Relaxed structures: Pnma NiGe(101) on P2/c GdTaO4(010)

2 cells of NiGe(101) on 2 of GdTaO4(010), with [010] along [101]; the film is strained by +2.6% and −1.5% in the plane and −0.5% along its normal. The learned potential PET-MAD placed the film on the substrate, for up to three pairs of terminations. DFT then relaxed up to 6 Å on each side of the interface, with the rest of the substrate held and the rest of the film rigid, and the same atoms of each slab alone.

The interface (16 Gd, 24 Ge, 24 Ni, 64 O and 16 Ta atoms), relaxed in r2SCAN+rVV10:
144
Lattice="-4.522 5.2896 0 -5.7599 -5.2896 0 0 0 46.08" pbc="T T F"
O -6.884 -2.409 6.687
O -8.848 -0.227 6.685
O -3.707 -0.227 6.685
O -6.265 2.881 6.687
Gd -5.607 -3.965 7.642
Gd -4.988 1.325 7.642
Ta -7.869 -1.321 7.791
Ta -2.728 -1.321 7.791
O -4.099 -2.564 8.529
O -6.494 -0.079 8.532
O -1.353 -0.079 8.532
O -3.481 2.725 8.529
O -6.846 -2.709 9.338
O -8.889 0.063 9.337
O -3.748 0.063 9.337
O -6.227 2.581 9.338
Ta -7.557 1.322 10.025
Ta -2.416 1.322 10.025
Gd -5.296 -1.321 10.376
Gd -4.677 3.968 10.376
O -4.219 -3.153 11.207
O -6.375 0.508 11.209
O -1.234 0.508 11.209
O -3.6 2.136 11.207
O -6.685 -2.105 12.1
O -9.048 -0.54 12.1
O -3.907 -0.54 12.1
O -6.066 3.185 12.1
Gd -5.605 -3.967 12.927
Gd -4.986 1.322 12.927
Ta -7.866 -1.322 13.32
Ta -2.725 -1.322 13.32
O -4.059 -2.6 14.037
O -6.532 -0.045 14.037
O -1.391 -0.045 14.037
O -3.44 2.689 14.037
O -6.842 -2.689 14.711
O -8.891 0.045 14.711
O -3.75 0.045 14.711
O -6.223 2.6 14.711
Ta -7.557 1.322 15.429
Ta -2.416 1.322 15.429
Gd -5.296 -1.322 15.822
Gd -4.677 3.967 15.822
O -4.216 -3.185 16.649
O -6.375 0.54 16.649
O -1.234 0.54 16.649
O -3.597 2.105 16.649
O -6.685 -2.105 17.562
O -9.048 -0.54 17.562
O -3.907 -0.54 17.562
O -6.066 3.185 17.562
Gd -5.605 -3.967 18.388
Gd -4.986 1.322 18.388
Ta -7.866 -1.322 18.782
Ta -2.725 -1.322 18.782
O -4.059 -2.6 19.499
O -6.532 -0.045 19.499
O -1.391 -0.045 19.499
O -3.44 2.689 19.499
O -6.842 -2.689 20.173
O -8.891 0.045 20.173
O -3.75 0.045 20.173
O -6.223 2.6 20.173
Ta -7.557 1.322 20.891
Ta -2.416 1.322 20.891
Gd -5.296 -1.322 21.284
Gd -4.677 3.967 21.284
O -4.216 -3.185 22.11
O -6.375 0.54 22.11
O -1.234 0.54 22.11
O -3.597 2.105 22.11
O -9.04 -0.524 23.049
O -3.896 -0.531 23.022
O -6.078 3.184 23.019
O -6.699 -2.134 23.053
Gd -4.984 1.324 23.845
Gd -5.608 -3.971 23.886
Ta -2.722 -1.315 24.232
Ta -7.87 -1.327 24.251
O -4.028 -2.61 24.944
O -6.535 -0.053 24.897
O -1.442 -0.014 24.948
O -3.441 2.693 24.934
O -6.135 2.582 25.641
O -8.912 0.067 25.727
O -3.845 0.074 25.672
O -6.835 -2.708 25.763
Ta -7.439 1.279 26.35
Ta -2.55 1.375 26.41
Gd -4.74 4.051 26.737
Gd -5.229 -1.424 26.752
O -6.443 0.263 27.539
O -3.766 -2.934 27.586
O -1.701 0.229 27.597
O -3.575 2.339 27.616
Ni -6.269 -0.504 29.439
Ni -4.351 3.199 29.412
Ni -3.967 -3.23 29.536
Ge -8.656 -0.323 29.538
Ni -2.113 0.679 29.482
Ge -6.314 -2.892 29.563
Ge -3.933 -0.831 30.048
Ge -6.158 1.823 30.071
Ge -1.202 -0.879 30.892
Ge -3.481 1.772 31.011
Ge -4.633 -3.994 31.645
Ge -6.911 -1.319 31.623
Ni -6.97 -3.762 31.762
Ni -2.98 -2.344 31.762
Ni -9.242 -1.143 31.786
Ni -5.237 0.272 31.796
Ni -5.309 -2.235 33.234
Ni -1.256 -0.864 33.241
Ni -7.555 0.417 33.243
Ge -3.618 -0.629 33.348
Ni -3.514 1.793 33.31
Ge -5.883 2.026 33.342
Ge -1.262 1.456 34.072
Ge -3.53 4.116 34.085
Ge -4.351 -3.697 34.845
Ge -6.612 -1.052 34.845
Ge -2 -1.585 35.556
Ni -4.348 -1.353 35.618
Ge -4.261 1.06 35.556
Ni -6.609 1.292 35.618
Ni -0.296 -0.008 35.678
Ni -2.557 2.637 35.678
Ni -4.385 -3.791 37.144
Ni -6.646 -1.147 37.144
Ni -2.664 0.17 37.114
Ni -4.925 2.814 37.114
Ge -6.711 -3.529 37.261
Ge -8.972 -0.885 37.261
Ge -4.353 -1.431 37.935
Ge -6.614 1.214 37.935
Ge -1.698 -1.268 38.829
Ge -3.959 1.377 38.829
Ni -1.64 1.103 39.343
Ni -3.901 3.748 39.343
Ni -3.361 -2.865 39.361
Ni -5.622 -0.221 39.361
Ge -5.061 -4.45 39.494
Ge -7.322 -1.805 39.494

The strained slab of Pnma NiGe(101) alone (24 Ge and 24 Ni atoms), relaxed in r2SCAN+rVV10:
48
Lattice="-4.522 5.2896 0 -5.7599 -5.2896 0 0 0 24" pbc="T T F"
Ge -6.336 -3.088 6.916
Ge -8.597 -0.443 6.916
Ni -2.244 0.613 7.048
Ni -4.506 3.258 7.048
Ni -3.994 -3.361 7.074
Ni -6.255 -0.716 7.074
Ge -3.925 -0.984 7.58
Ge -6.186 1.66 7.58
Ge -1.299 -0.865 8.495
Ge -3.56 1.78 8.495
Ge -4.693 -4.042 9.174
Ge -6.954 -1.397 9.174
Ni -7.024 -3.782 9.311
Ni -2.987 -2.454 9.329
Ni -9.285 -1.137 9.311
Ni -5.248 0.19 9.329
Ni -5.345 -2.273 10.772
Ni -1.286 -0.912 10.828
Ni -7.606 0.371 10.772
Ni -3.547 1.733 10.828
Ge -3.639 -0.687 10.889
Ge -5.9 1.958 10.889
Ge -1.297 1.414 11.614
Ge -3.558 4.059 11.614
Ge -4.38 -3.731 12.382
Ge -6.641 -1.087 12.382
Ge -2.03 -1.62 13.094
Ge -4.291 1.025 13.094
Ni -4.377 -1.388 13.156
Ni -0.326 -0.043 13.216
Ni -6.638 1.257 13.156
Ni -2.587 2.602 13.216
Ni -4.415 -3.826 14.682
Ni -6.676 -1.181 14.682
Ni -2.694 0.135 14.652
Ni -4.955 2.78 14.652
Ge -6.74 -3.564 14.799
Ge -9.001 -0.919 14.799
Ge -4.383 -1.466 15.472
Ge -6.644 1.179 15.472
Ge -1.727 -1.303 16.367
Ge -3.988 1.342 16.367
Ni -3.391 -2.9 16.899
Ni -5.652 -0.255 16.899
Ni -1.67 1.069 16.881
Ni -3.931 3.714 16.881
Ge -5.091 -4.484 17.032
Ge -7.352 -1.84 17.032

The interface (16 Gd, 24 Ge, 24 Ni, 64 O and 16 Ta atoms), relaxed in r2SCAN+rVV10:
144
Lattice="-4.522 5.2896 0 -5.7599 -5.2896 0 0 0 46.08" pbc="T T F"
O -6.884 -2.409 6.511
O -8.848 -0.227 6.509
O -3.707 -0.227 6.509
O -6.265 2.881 6.511
Gd -5.607 -3.965 7.466
Gd -4.988 1.325 7.466
Ta -7.869 -1.321 7.615
Ta -2.728 -1.321 7.615
O -4.099 -2.564 8.353
O -6.494 -0.079 8.356
O -1.353 -0.079 8.356
O -3.481 2.725 8.353
O -6.846 -2.709 9.162
O -8.889 0.063 9.161
O -3.748 0.063 9.161
O -6.227 2.581 9.162
Ta -7.557 1.322 9.85
Ta -2.416 1.322 9.85
Gd -5.296 -1.321 10.2
Gd -4.677 3.968 10.2
O -4.219 -3.153 11.031
O -6.375 0.508 11.033
O -1.234 0.508 11.033
O -3.6 2.136 11.031
O -6.685 -2.105 11.924
O -9.048 -0.54 11.924
O -3.907 -0.54 11.924
O -6.066 3.185 11.924
Gd -5.605 -3.967 12.751
Gd -4.986 1.322 12.751
Ta -7.866 -1.322 13.144
Ta -2.725 -1.322 13.144
O -4.059 -2.6 13.862
O -6.532 -0.045 13.862
O -1.391 -0.045 13.862
O -3.44 2.689 13.862
O -6.842 -2.689 14.535
O -8.891 0.045 14.535
O -3.75 0.045 14.535
O -6.223 2.6 14.535
Ta -7.557 1.322 15.253
Ta -2.416 1.322 15.253
Gd -5.296 -1.322 15.646
Gd -4.677 3.967 15.646
O -4.216 -3.185 16.473
O -6.375 0.54 16.473
O -1.234 0.54 16.473
O -3.597 2.105 16.473
O -6.685 -2.105 17.386
O -9.048 -0.54 17.386
O -3.907 -0.54 17.386
O -6.066 3.185 17.386
Gd -5.605 -3.967 18.212
Gd -4.986 1.322 18.212
Ta -7.866 -1.322 18.606
Ta -2.725 -1.322 18.606
O -4.059 -2.6 19.323
O -6.532 -0.045 19.323
O -1.391 -0.045 19.323
O -3.44 2.689 19.323
O -6.842 -2.689 19.997
O -8.891 0.045 19.997
O -3.75 0.045 19.997
O -6.223 2.6 19.997
Ta -7.557 1.322 20.715
Ta -2.416 1.322 20.715
Gd -5.296 -1.322 21.108
Gd -4.677 3.967 21.108
O -4.216 -3.185 21.935
O -6.375 0.54 21.935
O -1.234 0.54 21.935
O -3.597 2.105 21.935
O -6.7 -2.125 22.863
O -9.04 -0.518 22.853
O -3.89 -0.525 22.852
O -6.072 3.18 22.853
Gd -5.619 -3.97 23.693
Gd -4.981 1.325 23.681
Ta -7.881 -1.328 24.059
Ta -2.717 -1.313 24.063
O -6.546 -0.053 24.749
O -3.434 2.697 24.739
O -4.048 -2.596 24.755
O -1.401 -0.051 24.795
O -6.822 -2.719 25.547
O -8.938 0.072 25.516
O -3.799 0.067 25.491
O -6.173 2.59 25.492
Ta -7.528 1.325 26.175
Ta -2.477 1.339 26.255
Gd -5.285 -1.342 26.515
Gd -4.716 4.028 26.57
O -3.891 -2.913 27.414
O -6.509 0.347 27.378
O -3.56 2.297 27.356
O -1.624 0.264 27.52
Ge -8.957 -0.123 29.036
Ge -6.444 -2.465 29.135
Ge -4.014 -0.634 29.509
Ni -6.615 -0.073 29.472
Ni -4.027 -3.131 29.658
Ni -2.1 0.868 29.696
Ge -6.167 2.164 29.653
Ni -4.454 3.524 30.019
Ni -2.418 -1.479 31.129
Ni -4.524 1.026 31.082
Ge -2.769 2.555 31.237
Ni -6.176 -3.017 31.309
Ni -8.532 -0.244 31.29
Ge -0.648 -0.032 31.332
Ge -6.238 -0.594 31.769
Ge -3.942 -3.167 31.974
Ge -5.848 2.236 32.716
Ge -3.65 -0.393 32.79
Ge -7.003 -3.633 33.488
Ge -9.252 -0.971 33.47
Ni -7.512 0.588 33.521
Ni -3.591 1.929 33.539
Ni -5.317 -2.002 33.561
Ni -1.341 -0.758 33.561
Ni -5.431 -4.543 35.026
Ni -7.692 -1.899 35.026
Ni -3.636 -0.552 35.098
Ni -5.897 2.093 35.098
Ge -3.728 -2.96 35.151
Ge -5.989 -0.315 35.151
Ge -1.376 -0.861 35.866
Ge -3.637 1.783 35.866
Ge -6.743 -3.368 36.654
Ge -9.004 -0.723 36.654
Ni -4.481 -3.675 37.351
Ge -4.383 -1.259 37.376
Ni -6.742 -1.031 37.351
Ge -6.644 1.386 37.376
Ni -2.656 0.334 37.5
Ni -4.918 2.979 37.5
Ni -2.748 -2.13 38.763
Ni -5.008 0.515 38.763
Ni -6.699 -3.402 38.946
Ni -8.96 -0.758 38.946
Ge -1.045 -0.537 39.082
Ge -3.306 2.107 39.082
Ge -4.349 -3.672 39.688
Ge -6.61 -1.027 39.688

The strained slab of Pnma NiGe(101) alone (24 Ge and 24 Ni atoms), relaxed in r2SCAN+rVV10:
48
Lattice="-4.522 5.2896 0 -5.7599 -5.2896 0 0 0 24" pbc="T T F"
Ge -6.547 -2.905 6.618
Ge -8.808 -0.26 6.618
Ge -4.07 -0.786 7.192
Ge -6.331 1.859 7.192
Ni -4.185 -3.203 7.382
Ni -6.446 -0.558 7.381
Ni -2.36 0.803 7.535
Ni -4.621 3.448 7.535
Ni -2.441 -1.651 8.806
Ni -4.702 0.994 8.806
Ge -0.729 -0.069 8.924
Ge -2.99 2.576 8.924
Ni -6.389 -2.944 8.965
Ni -8.65 -0.299 8.965
Ge -4.109 -3.228 9.662
Ge -6.369 -0.583 9.662
Ge -3.717 -0.459 10.444
Ge -5.978 2.186 10.444
Ge -7.13 -3.651 11.155
Ge -9.391 -1.007 11.155
Ni -1.461 -0.771 11.245
Ni -3.722 1.874 11.245
Ni -5.426 -2.063 11.274
Ni -7.687 0.582 11.274
Ni -5.543 -4.554 12.721
Ni -7.804 -1.909 12.721
Ge -3.84 -2.97 12.847
Ni -3.749 -0.563 12.793
Ge -6.101 -0.325 12.847
Ni -6.01 2.082 12.793
Ge -1.488 -0.872 13.562
Ge -3.749 1.773 13.562
Ge -6.856 -3.379 14.349
Ge -9.117 -0.734 14.349
Ni -4.594 -3.686 15.046
Ni -6.855 -1.041 15.046
Ge -4.495 -1.27 15.071
Ge -6.756 1.375 15.071
Ni -2.769 0.323 15.195
Ni -5.03 2.968 15.195
Ni -2.86 -2.14 16.459
Ni -5.121 0.504 16.459
Ni -6.812 -3.413 16.642
Ni -9.073 -0.768 16.642
Ge -1.157 -0.548 16.778
Ge -3.418 2.097 16.778
Ge -4.461 -3.682 17.384
Ge -6.722 -1.038 17.384
